Relaxed structures from a DFT study of the B20 CoSi(001) / 7.8 O atoms per nm² / B20 CoSi(001) junction

They can include metastable forms and reference structures, such as a clean host or a free molecule. Learned potentials proposed many of the starting structures, and made any amorphous part.

The stack (Co80O6Si80), relaxed in r2SCAN under constraints:
166
Lattice="8.7648 0 0 0 8.7648 0 0 0 37" pbc="T T F"
Si 0.047 0.868 6.547
Si 4.429 0.868 6.547
Co 0.915 3.106 6.5
Co 5.297 3.106 6.5
Si 0.047 5.25 6.547
Si 4.429 5.25 6.547
Co 0.915 7.488 6.5
Co 5.297 7.488 6.5
Co 2.191 0.915 7.415
Co 6.574 0.915 7.415
Si 3.059 3.059 7.368
Si 7.441 3.059 7.368
Co 2.191 5.297 7.415
Co 6.574 5.297 7.415
Si 3.059 7.441 7.368
Si 7.441 7.441 7.368
Co 0 0 8.691
Co 4.382 0 8.691
Si 0.868 2.238 8.738
Si 5.25 2.238 8.738
Co 0 4.382 8.691
Co 4.382 4.382 8.691
Si 0.868 6.621 8.738
Si 5.25 6.621 8.738
Si 2.238 0.047 9.559
Si 6.621 0.047 9.559
Co 3.106 2.191 9.606
Co 7.488 2.191 9.606
Si 2.238 4.429 9.559
Si 6.621 4.429 9.559
Co 3.106 6.574 9.606
Co 7.488 6.574 9.606
Si 0.046 0.859 10.927
Si 4.435 0.86 10.938
Co 0.906 3.098 10.884
Co 5.295 3.1 10.891
Si 0.041 5.247 10.927
Si 4.434 5.245 10.939
Co 0.915 7.482 10.889
Co 5.301 7.483 10.892
Si 3.065 7.435 11.749
Co 2.197 0.905 11.785
Co 6.575 0.903 11.811
Si 7.429 3.049 11.759
Si 3.049 3.051 11.758
Co 2.187 5.291 11.768
Co 6.568 5.296 11.818
Si 7.437 7.43 11.762
Co 8.74 0 13.06
Si 0.844 2.206 13.094
Si 5.24 2.235 13.104
Co 4.368 4.359 13.078
Co 8.714 4.392 13.054
Si 0.871 6.603 13.138
Si 5.248 6.607 13.144
Co 4.395 8.756 13.095
Si 2.216 4.437 13.906
Co 3.136 6.505 13.932
Si 2.255 8.761 13.924
Si 6.674 0.049 14.013
Co 3.089 2.12 14.04
Co 7.468 2.16 14.016
Si 6.647 4.456 14.034
Co 7.473 6.583 14.019
Co 0.817 3.146 15.109
Co 5.399 3.05 15.216
Co 0.881 7.562 15.188
Si 4.54 0.91 15.33
Co 5.383 7.511 15.266
Si 0.139 0.96 15.45
Si 0.134 5.36 15.391
Si 4.418 5.43 15.602
O 4.05 3.897 16.236
Co 6.714 0.884 16.335
Si 2.628 3.008 16.253
Si 7.439 3.013 16.252
Co 6.701 5.296 16.316
Si 7.464 7.416 16.275
O 3.916 8.51 16.369
Si 2.473 7.655 16.676
O 3.374 6.169 16.83
Co 0.092 4.237 17.428
O 1.982 4.267 17.42
Co 0.163 8.594 17.44
O 2.856 1.947 17.503
Si 2.718 5.561 18.325
Co 6.588 7.68 18.536
Si 7.425 1.099 18.62
Co 6.66 3.247 18.553
O 4.076 4.611 18.628
Si 7.411 5.544 18.595
Si 2.983 0.919 18.828
Co 1.852 3.113 18.889
Co 2.091 7.64 18.88
Si 4.402 7.694 19.461
Si 8.711 7.652 19.526
Co 5.231 1.074 19.606
Si 4.541 3.284 19.598
Si 8.63 3.266 19.601
Co 0.843 5.419 19.682
Co 5.395 5.509 19.682
Co 0.827 0.995 19.774
Co 3.074 2.007 20.864
Co 7.392 1.954 20.921
Si 6.589 4.124 20.935
Co 3.027 6.387 20.925
Co 7.411 6.392 20.893
Si 6.556 8.511 20.88
Si 2.185 4.13 20.961
Si 2.158 8.502 21.05
Si 0.785 1.943 21.799
Si 5.196 1.92 21.782
Co 4.34 4.178 21.804
Co 8.676 4.177 21.838
Si 0.794 6.323 21.782
Si 5.172 6.35 21.77
Co 4.311 8.567 21.826
Co 8.649 8.54 21.855
Co 2.125 3.26 23.105
Co 6.509 3.266 23.109
Si 2.994 5.499 23.14
Si 7.368 5.511 23.149
Co 2.12 7.643 23.145
Co 6.502 7.649 23.103
Si 2.996 1.124 23.156
Si 7.363 1.116 23.161
Co 0.845 1.075 24.019
Co 5.225 1.074 24.019
Si 4.364 3.314 23.965
Si 8.745 3.31 23.979
Co 0.848 5.452 24.018
Co 5.227 5.458 24.01
Si 4.366 7.693 23.973
Si 8.74 7.688 23.984
Co 3.039 1.981 25.302
Co 7.421 1.981 25.302
Si 2.172 4.125 25.349
Si 6.554 4.125 25.349
Co 3.039 6.363 25.302
Co 7.421 6.363 25.302
Si 2.172 8.507 25.349
Si 6.554 8.507 25.349
Si 0.801 1.934 26.169
Si 5.183 1.934 26.169
Co 4.316 4.172 26.216
Co 8.698 4.172 26.216
Si 0.801 6.316 26.169
Si 5.183 6.316 26.169
Co 4.316 8.554 26.216
Co 8.698 8.554 26.216
Si 2.992 1.113 27.54
Si 7.374 1.113 27.54
Co 2.124 3.257 27.493
Co 6.507 3.257 27.493
Si 2.992 5.496 27.54
Si 7.374 5.496 27.54
Co 2.124 7.64 27.493
Co 6.507 7.64 27.493
Co 0.848 1.066 28.407
Co 5.23 1.066 28.407
Si 4.363 3.304 28.36
Si 8.745 3.304 28.36
Co 0.848 5.448 28.407
Co 5.23 5.448 28.407
Si 4.363 7.687 28.36
Si 8.745 7.687 28.36

The stack (Co83O6Si83), relaxed in r2SCAN under constraints:
172
Lattice="8.7648 0 0 0 8.7648 0 0 0 37" pbc="T T F"
Si 0.047 0.868 6.547
Si 4.429 0.868 6.547
Co 0.915 3.106 6.5
Co 5.297 3.106 6.5
Si 0.047 5.25 6.547
Si 4.429 5.25 6.547
Co 0.915 7.488 6.5
Co 5.297 7.488 6.5
Co 2.191 0.915 7.415
Co 6.574 0.915 7.415
Si 3.059 3.059 7.368
Si 7.441 3.059 7.368
Co 2.191 5.297 7.415
Co 6.574 5.297 7.415
Si 3.059 7.441 7.368
Si 7.441 7.441 7.368
Co 0 0 8.691
Co 4.382 0 8.691
Si 0.868 2.238 8.738
Si 5.25 2.238 8.738
Co 0 4.382 8.691
Co 4.382 4.382 8.691
Si 0.868 6.621 8.738
Si 5.25 6.621 8.738
Si 2.238 0.047 9.559
Si 6.621 0.047 9.559
Co 3.106 2.191 9.606
Co 7.488 2.191 9.606
Si 2.238 4.429 9.559
Si 6.621 4.429 9.559
Co 3.106 6.574 9.606
Co 7.488 6.574 9.606
Si 0.047 0.864 10.922
Si 4.425 0.86 10.933
Co 0.906 3.109 10.885
Co 5.295 3.105 10.885
Si 0.045 5.245 10.941
Si 4.438 5.253 10.936
Co 0.919 7.478 10.884
Co 5.3 7.477 10.892
Si 3.052 3.054 11.747
Si 7.439 7.432 11.749
Co 2.19 0.905 11.787
Co 6.562 0.917 11.78
Si 7.432 3.066 11.758
Co 2.194 5.292 11.797
Co 6.578 5.303 11.81
Si 3.06 7.425 11.761
Co 8.752 8.755 13.041
Si 0.852 2.236 13.094
Si 5.256 2.239 13.133
Co 4.348 4.388 13.06
Co 8.74 4.392 13.105
Si 0.863 6.607 13.111
Co 4.381 8.738 13.074
Si 5.28 6.609 13.196
Si 2.238 0.039 13.944
Si 6.617 0.054 13.896
Co 3.09 2.164 13.968
Co 7.497 2.23 13.971
Si 6.618 4.418 13.997
Si 2.264 4.459 13.985
Co 3.132 6.588 14.033
Co 7.496 6.571 14.028
Co 0.952 3.084 15.186
Co 5.161 3.139 15.192
Co 0.901 7.493 15.18
Si 0.071 0.885 15.329
Si 4.399 0.855 15.316
Si 0.075 5.296 15.432
Si 4.491 5.284 15.385
Co 5.397 7.485 15.378
Co 6.562 0.957 15.971
Co 2.175 0.933 16.18
Si 3.001 3.053 16.173
Co 2.222 5.292 16.197
Si 2.936 7.471 16.241
Si 7.544 7.699 16.198
O 7.71 4.839 16.615
Si 8.261 3.31 16.808
O 7.067 2.318 17.343
Co 4.432 8.757 17.43
Si 5.346 2.287 17.454
Co 4.32 4.388 17.482
Si 5.123 6.523 17.458
O 7.959 7.279 17.72
O 0.392 3.444 18.23
Si 1.52 0.686 18.276
Si 2.062 4.23 18.291
Co 3.207 2.159 18.381
Co 2.945 6.558 18.445
O 0.031 1.003 18.887
O 1.436 7.819 18.869
Si 8.502 7.147 19.252
Co 5.405 1.209 19.605
Si 4.693 3.424 19.642
Co 5.402 5.658 19.555
Si 4.649 7.841 19.597
Si 0.015 3.697 19.903
Co 1.241 5.548 19.991
Si 7.7 1.097 20.148
Si 3.229 1.146 20.4
Si 3.375 5.467 20.514
Co 7.538 5.512 20.509
Co 6.755 3.182 20.641
Co 2.469 3.372 20.599
Co 2.448 7.779 20.581
Co 6.763 7.84 20.586
Co 0.209 2.357 21.813
Co 4.595 2.412 21.847
Si 5.563 4.675 21.835
Co 4.653 6.811 21.82
Si 1.101 0.276 21.897
Si 5.478 0.323 21.875
Co 0.291 6.883 21.865
Si 1.09 4.626 21.98
Si 6.902 6.803 22.609
Si 2.461 2.437 22.673
Si 6.858 2.411 22.727
Si 2.479 6.843 22.684
Co 3.369 0.214 22.763
Co 7.741 0.216 22.769
Co 7.738 4.544 22.81
Co 3.393 4.602 22.757
Co 1.158 1.136 24.043
Co 5.556 5.522 24.022
Co 5.532 1.12 24.059
Si 0.296 3.257 24.095
Si 4.683 3.269 24.072
Co 1.171 5.508 24.062
Si 0.302 7.657 24.067
Si 4.689 7.651 24.064
Si 3.303 1.081 24.898
Si 7.682 1.069 24.903
Co 2.445 3.316 24.938
Co 6.811 3.313 24.949
Si 3.315 5.467 24.897
Si 7.681 5.468 24.904
Co 2.442 7.703 24.941
Co 6.818 7.691 24.937
Co 0.249 2.405 26.226
Co 4.632 2.405 26.226
Co 0.249 6.788 26.226
Co 4.632 6.788 26.226
Si 1.117 0.261 26.273
Si 5.499 0.261 26.273
Si 1.117 4.644 26.273
Si 5.499 4.644 26.273
Co 3.355 0.214 27.141
Co 7.738 0.214 27.141
Si 2.488 2.453 27.093
Si 6.87 2.453 27.093
Co 3.355 4.597 27.141
Co 7.738 4.597 27.141
Si 2.488 6.835 27.093
Si 6.87 6.835 27.093
Co 1.164 1.129 28.417
Co 5.546 1.129 28.417
Co 1.164 5.511 28.417
Co 5.546 5.511 28.417
Si 0.296 3.273 28.464
Si 4.679 3.273 28.464
Si 0.296 7.655 28.464
Si 4.679 7.655 28.464
Si 3.308 1.082 29.285
Si 7.69 1.082 29.285
Co 2.441 3.32 29.332
Co 6.823 3.32 29.332
Si 3.308 5.464 29.285
Si 7.69 5.464 29.285
Co 2.441 7.702 29.332
Co 6.823 7.702 29.332

The stack (Co79O6Si79), relaxed in r2SCAN under constraints:
164
Lattice="8.7648 0 0 0 8.7648 0 0 0 37" pbc="T T F"
Si 0.047 0.868 6.547
Si 4.429 0.868 6.547
Co 0.915 3.106 6.5
Co 5.297 3.106 6.5
Si 0.047 5.25 6.547
Si 4.429 5.25 6.547
Co 0.915 7.488 6.5
Co 5.297 7.488 6.5
Co 2.191 0.915 7.415
Co 6.574 0.915 7.415
Si 3.059 3.059 7.368
Si 7.441 3.059 7.368
Co 2.191 5.297 7.415
Co 6.574 5.297 7.415
Si 3.059 7.441 7.368
Si 7.441 7.441 7.368
Co 0 0 8.691
Co 4.382 0 8.691
Si 0.868 2.238 8.738
Si 5.25 2.238 8.738
Co 0 4.382 8.691
Co 4.382 4.382 8.691
Si 0.868 6.621 8.738
Si 5.25 6.621 8.738
Si 2.238 0.047 9.559
Si 6.621 0.047 9.559
Co 3.106 2.191 9.606
Co 7.488 2.191 9.606
Si 2.238 4.429 9.559
Si 6.621 4.429 9.559
Co 3.106 6.574 9.606
Co 7.488 6.574 9.606
Si 0.051 0.869 10.926
Si 4.428 0.866 10.943
Co 0.922 3.104 10.89
Co 5.289 3.109 10.895
Si 0.046 5.241 10.925
Si 4.426 5.248 10.946
Co 0.907 7.48 10.882
Co 5.288 7.488 10.891
Si 7.427 3.045 11.746
Si 7.426 7.44 11.742
Co 2.194 0.908 11.782
Co 6.563 0.915 11.792
Si 3.069 3.052 11.765
Co 2.193 5.274 11.808
Co 6.567 5.288 11.788
Si 3.048 7.443 11.755
Co 8.748 8.762 13.048
Co 4.359 0 13.097
Si 0.896 2.22 13.147
Co 4.362 4.403 13.116
Co 8.715 4.355 13.051
Si 0.84 6.588 13.092
Si 5.24 6.622 13.13
Si 5.251 2.249 13.154
Si 2.237 0.041 13.943
Co 3.127 2.168 13.934
Co 3.023 6.535 13.91
Co 7.467 6.544 13.93
Si 6.67 0.096 13.963
Co 7.494 2.178 13.969
Si 2.245 4.345 13.961
Si 6.591 4.446 13.971
Co 0.792 3.183 15.209
Co 0.865 7.464 15.16
Co 5.438 7.61 15.215
Si 0.174 0.907 15.347
Co 5.332 3.151 15.262
Si 8.76 5.217 15.293
Si 4.498 0.985 15.534
O 3.805 6.753 15.666
Si 4.323 5.072 15.779
Si 7.432 3.138 16.13
Si 7.437 7.422 16.089
Co 6.683 0.947 16.328
Co 6.564 5.27 16.331
O 3.244 0.744 16.577
O 2.919 5.121 16.828
Si 2.393 6.806 16.777
Si 1.566 4.08 17.307
Co 0.224 6.128 17.263
Co 0.207 8.462 17.307
Co 0.224 2.031 17.351
Si 2.393 1.354 17.837
O 2.919 3.039 17.786
O 3.244 7.415 18.037
Co 6.564 2.89 18.283
Co 6.683 7.213 18.286
Si 7.436 0.738 18.525
Si 7.432 5.022 18.484
Si 4.323 3.088 18.835
O 3.805 1.407 18.948
Si 4.498 7.175 19.081
Si 8.76 2.943 19.321
Si 0.174 7.253 19.268
Co 5.437 0.55 19.4
Co 0.792 4.977 19.405
Co 5.332 5.009 19.353
Co 0.865 0.696 19.455
Si 6.591 3.714 20.643
Co 7.494 5.982 20.646
Co 3.022 1.625 20.704
Co 7.467 1.616 20.684
Si 2.245 3.815 20.653
Co 3.127 5.992 20.68
Si 2.237 8.119 20.671
Si 6.67 8.064 20.651
Si 5.24 1.538 21.484
Si 0.84 1.572 21.522
Co 4.362 3.757 21.498
Si 0.896 5.94 21.468
Si 5.25 5.911 21.46
Co 4.359 8.16 21.517
Co 8.714 3.805 21.563
Co 8.748 8.163 21.566
Co 2.193 2.885 22.806
Co 6.567 2.872 22.827
Si 3.069 5.108 22.849
Co 6.563 7.245 22.823
Co 2.194 7.252 22.832
Si 3.047 0.716 22.86
Si 7.426 0.72 22.873
Si 7.427 5.115 22.868
Co 0.907 0.68 23.732
Co 5.288 0.672 23.724
Si 0.046 2.919 23.689
Si 4.426 2.912 23.669
Co 0.922 5.056 23.725
Co 5.289 5.051 23.719
Si 0.051 7.291 23.689
Si 4.428 7.294 23.672
Co 3.106 1.586 25.008
Co 7.488 1.586 25.008
Co 3.106 5.969 25.008
Co 7.488 5.969 25.008
Si 2.238 3.73 25.056
Si 6.621 3.73 25.056
Si 2.238 8.113 25.056
Si 6.621 8.113 25.056
Si 0.867 1.539 25.876
Si 5.25 1.539 25.876
Co 0 3.777 25.923
Co 4.382 3.777 25.923
Si 0.867 5.922 25.876
Si 5.25 5.922 25.876
Co 0 8.16 25.923
Co 4.382 8.16 25.923
Si 3.059 0.719 27.247
Si 7.441 0.719 27.247
Co 2.191 2.863 27.2
Co 6.573 2.863 27.2
Si 3.059 5.101 27.247
Si 7.441 5.101 27.247
Co 2.191 7.245 27.2
Co 6.573 7.245 27.2
Co 0.915 0.672 28.114
Co 5.297 0.672 28.114
Si 0.047 2.91 28.067
Si 4.429 2.91 28.067
Co 0.915 5.054 28.114
Co 5.297 5.054 28.114
Si 0.047 7.292 28.067
Si 4.429 7.292 28.067

The stack (Co79O6Si79), relaxed in r2SCAN under constraints:
164
Lattice="8.7648 0 0 0 8.7648 0 0 0 37" pbc="T T F"
Si 0.047 0.868 6.547
Si 4.429 0.868 6.547
Co 0.915 3.106 6.5
Co 5.297 3.106 6.5
Si 0.047 5.25 6.547
Si 4.429 5.25 6.547
Co 0.915 7.488 6.5
Co 5.297 7.488 6.5
Co 2.191 0.915 7.415
Co 6.574 0.915 7.415
Si 3.059 3.059 7.368
Si 7.441 3.059 7.368
Co 2.191 5.297 7.415
Co 6.574 5.297 7.415
Si 3.059 7.441 7.368
Si 7.441 7.441 7.368
Co 0 0 8.691
Co 4.382 0 8.691
Si 0.868 2.238 8.738
Si 5.25 2.238 8.738
Co 0 4.382 8.691
Co 4.382 4.382 8.691
Si 0.868 6.621 8.738
Si 5.25 6.621 8.738
Si 2.238 0.047 9.559
Si 6.621 0.047 9.559
Co 3.106 2.191 9.606
Co 7.488 2.191 9.606
Si 2.238 4.429 9.559
Si 6.621 4.429 9.559
Co 3.106 6.574 9.606
Co 7.488 6.574 9.606
Si 0.05 0.874 10.92
Si 4.433 0.858 10.943
Co 0.917 3.1 10.892
Co 5.305 3.095 10.885
Si 0.039 5.238 10.931
Si 4.44 5.246 10.925
Co 0.909 7.487 10.878
Co 5.289 7.481 10.899
Si 7.421 7.439 11.75
Co 2.201 0.911 11.782
Co 6.565 0.923 11.803
Si 3.066 3.041 11.75
Si 7.428 3.056 11.762
Co 2.193 5.284 11.782
Co 6.572 5.298 11.805
Si 3.055 7.438 11.766
Co 8.72 0.027 13.034
Co 4.382 4.363 13.031
Si 0.888 2.223 13.143
Si 5.245 2.24 13.149
Co 8.731 4.359 13.068
Si 0.84 6.608 13.063
Co 4.375 8.756 13.113
Si 5.203 6.577 13.163
Si 2.234 0.056 13.916
Si 2.287 4.379 13.907
Co 3.009 6.535 13.946
Si 6.659 0.079 13.977
Co 3.139 2.131 13.997
Co 7.475 2.192 14.029
Si 6.597 4.488 14.023
Co 7.502 6.57 13.968
Co 0.827 7.578 15.101
Co 0.925 3.177 15.212
Co 5.415 7.546 15.212
Co 5.363 3.088 15.28
Si 0.224 5.375 15.304
Si 0.127 0.961 15.4
Si 4.499 0.897 15.522
O 3.637 6.687 15.87
Si 7.481 3.141 16.134
Si 7.457 7.512 16.13
O 4.015 4.107 16.231
Co 6.834 5.39 16.316
Co 6.697 0.965 16.387
Si 4.742 5.565 16.512
Si 2.335 7.596 16.643
O 3.289 0.312 16.747
Si 2.518 3.428 16.667
Co 0.329 2.083 17.425
Co 0.155 4.432 17.391
Co 0.143 8.552 17.389
O 2.13 4.769 17.593
O 3.281 2.452 17.898
Si 2.22 1.051 18.015
O 4.379 6.007 18.07
Co 6.581 3.157 18.354
Co 6.594 7.545 18.356
Si 7.221 0.97 18.626
Si 7.268 5.369 18.632
Si 2.82 5.803 18.714
Co 1.861 7.688 18.827
Si 4.371 2.916 19.275
Si 8.717 3.185 19.426
Si 8.543 7.543 19.45
Co 0.653 0.94 19.626
Co 5.049 5.019 19.592
Co 0.644 5.35 19.72
Si 6.299 8.439 20.656
Co 2.982 1.931 20.839
Co 7.281 1.861 20.755
Si 2.068 4.013 20.849
Si 6.467 3.965 20.821
Co 7.203 6.293 20.766
Co 2.864 6.261 20.851
Si 2.148 8.476 20.873
Si 5.087 1.745 21.593
Si 5.008 6.227 21.569
Si 0.687 1.842 21.669
Co 8.524 4.061 21.74
Si 0.614 6.251 21.72
Co 8.49 8.463 21.703
Co 4.156 4.053 21.772
Co 4.207 8.436 21.767
Si 2.871 1.005 23.046
Si 7.227 0.99 23.03
Co 1.999 3.14 23.014
Co 6.375 3.116 22.987
Si 2.848 5.386 23.048
Si 7.208 5.386 23.025
Co 1.986 7.543 23.002
Co 6.364 7.517 22.968
Co 5.11 0.942 23.912
Co 0.708 0.951 23.899
Si 4.249 3.175 23.862
Si 8.609 3.189 23.862
Co 0.701 5.341 23.909
Co 5.103 5.334 23.903
Si 4.241 7.559 23.864
Si 8.592 7.582 23.851
Co 2.905 1.859 25.186
Co 7.287 1.859 25.186
Si 2.037 4.003 25.233
Si 6.42 4.003 25.233
Co 2.905 6.241 25.186
Co 7.287 6.241 25.186
Si 2.037 8.386 25.233
Si 6.42 8.386 25.233
Si 0.667 1.812 26.054
Si 5.049 1.812 26.054
Co 4.181 4.05 26.101
Co 8.564 4.05 26.101
Si 0.667 6.194 26.054
Si 5.049 6.194 26.054
Co 4.181 8.433 26.101
Co 8.564 8.433 26.101
Si 2.858 0.992 27.425
Si 7.24 0.992 27.425
Co 1.99 3.136 27.377
Co 6.373 3.136 27.377
Si 2.858 5.374 27.425
Si 7.24 5.374 27.425
Co 1.99 7.518 27.377
Co 6.373 7.518 27.377
Si 4.229 3.183 28.245
Si 8.611 3.183 28.245
Si 4.229 7.565 28.245
Si 8.611 7.565 28.245
Co 0.714 0.944 28.292
Co 5.096 0.944 28.292
Co 0.714 5.327 28.292
Co 5.096 5.327 28.292

The stack (Co79O6Si79), relaxed in r2SCAN under constraints:
164
Lattice="8.7648 0 0 0 8.7648 0 0 0 37" pbc="T T F"
Si 0.047 0.868 6.547
Si 4.429 0.868 6.547
Co 0.915 3.106 6.5
Co 5.297 3.106 6.5
Si 0.047 5.25 6.547
Si 4.429 5.25 6.547
Co 0.915 7.488 6.5
Co 5.297 7.488 6.5
Co 2.191 0.915 7.415
Co 6.574 0.915 7.415
Si 3.059 3.059 7.368
Si 7.441 3.059 7.368
Co 2.191 5.297 7.415
Co 6.574 5.297 7.415
Si 3.059 7.441 7.368
Si 7.441 7.441 7.368
Co 0 0 8.691
Co 4.382 0 8.691
Si 0.868 2.238 8.738
Si 5.25 2.238 8.738
Co 0 4.382 8.691
Co 4.382 4.382 8.691
Si 0.868 6.621 8.738
Si 5.25 6.621 8.738
Si 2.238 0.047 9.559
Si 6.621 0.047 9.559
Co 3.106 2.191 9.606
Co 7.488 2.191 9.606
Si 2.238 4.429 9.559
Si 6.621 4.429 9.559
Co 3.106 6.574 9.606
Co 7.488 6.574 9.606
Si 0.051 0.87 10.939
Si 4.424 0.853 10.936
Co 0.912 3.094 10.875
Co 5.302 3.097 10.89
Si 0.041 5.247 10.924
Si 4.441 5.244 10.934
Co 0.918 7.483 10.894
Co 5.3 7.478 10.895
Si 3.048 3.052 11.742
Co 2.187 5.297 11.743
Co 2.179 0.922 11.813
Co 6.571 0.907 11.803
Si 7.437 3.046 11.766
Co 6.584 5.281 11.825
Si 3.048 7.431 11.76
Si 7.441 7.419 11.764
Co 0.005 4.361 13.03
Si 5.24 2.234 13.088
Co 4.363 4.344 13.052
Si 5.235 6.574 13.131
Co 4.368 8.749 13.094
Co 8.726 8.759 13.056
Si 0.875 2.268 13.213
Si 0.859 6.547 13.216
Si 2.183 4.386 13.839
Co 3.117 6.452 13.944
Si 2.229 8.758 13.938
Si 6.623 0.043 13.959
Co 7.503 2.189 14.047
Co 7.474 6.578 14
Co 3.032 2.164 14.066
Si 6.732 4.467 14.086
Co 5.384 3.038 15.166
Co 5.338 7.468 15.226
Co 0.835 7.615 15.204
Si 4.494 0.871 15.316
Si 8.763 0.892 15.324
Si 4.403 5.418 15.684
Si 2.712 2.901 16.142
Si 7.433 7.466 16.143
Co 6.626 0.883 16.259
Si 7.341 3.012 16.259
O 4.081 3.867 16.262
Co 6.664 5.325 16.288
O 3.908 8.403 16.325
Si 2.436 7.611 16.665
O 1.673 4.024 16.837
O 3.207 6.07 16.822
O 2.893 1.833 17.339
Co 0.087 0.105 17.382
Co 8.64 4.137 17.547
Co 0.174 6.526 17.511
Si 2.194 5.236 17.996
Co 6.422 7.714 18.437
Si 7.207 1.161 18.575
Co 6.444 3.289 18.592
O 3.587 4.483 18.601
Si 7.194 5.507 18.634
Si 2.735 1.034 18.758
Co 1.904 7.706 18.814
Si 4.176 7.74 19.375
Si 8.638 3.247 19.535
Si 4.3 3.286 19.529
Si 8.503 7.718 19.465
Co 5.048 1.1 19.58
Co 5.087 5.519 19.581
Co 0.638 1.068 19.675
Co 0.676 5.413 19.654
Co 7.226 2 20.843
Co 2.871 2.055 20.828
Si 6.399 4.152 20.833
Co 7.209 6.413 20.824
Si 6.37 8.543 20.818
Si 2.018 4.18 20.927
Co 2.862 6.438 20.897
Si 1.989 8.552 20.964
Si 0.618 1.984 21.729
Si 5.015 1.959 21.722
Si 0.613 6.368 21.711
Si 4.982 6.372 21.693
Co 4.162 4.202 21.75
Co 8.492 4.207 21.772
Co 4.13 8.61 21.775
Co 8.472 8.583 21.778
Co 6.33 3.302 23.039
Co 6.32 7.674 23.026
Si 2.814 1.156 23.098
Si 7.184 1.154 23.084
Co 1.95 3.294 23.06
Si 2.815 5.534 23.081
Si 7.185 5.539 23.079
Co 1.938 7.682 23.07
Si 4.19 3.344 23.906
Si 8.562 3.343 23.91
Co 0.665 5.487 23.949
Co 5.049 5.489 23.947
Si 4.188 7.723 23.908
Si 8.556 7.721 23.911
Co 0.661 1.104 23.953
Co 5.053 1.103 23.954
Co 2.858 2.011 25.235
Co 7.24 2.011 25.235
Co 2.858 6.394 25.235
Co 7.24 6.394 25.235
Si 1.99 4.155 25.282
Si 6.373 4.155 25.282
Si 1.99 8.538 25.282
Si 6.373 8.538 25.282
Si 0.62 1.964 26.102
Si 5.002 1.964 26.102
Co 4.135 4.203 26.149
Co 8.517 4.203 26.149
Si 0.62 6.347 26.102
Si 5.002 6.347 26.102
Co 4.135 8.585 26.149
Co 8.517 8.585 26.149
Co 1.943 3.288 27.426
Co 6.326 3.288 27.426
Co 1.943 7.67 27.426
Co 6.326 7.67 27.426
Si 2.811 1.144 27.473
Si 7.193 1.144 27.473
Si 2.811 5.526 27.473
Si 7.193 5.526 27.473
Co 0.667 1.097 28.341
Co 5.049 1.097 28.341
Si 4.182 3.335 28.293
Si 8.564 3.335 28.293
Co 0.667 5.479 28.341
Co 5.049 5.479 28.341
Si 4.182 7.717 28.293
Si 8.564 7.717 28.293
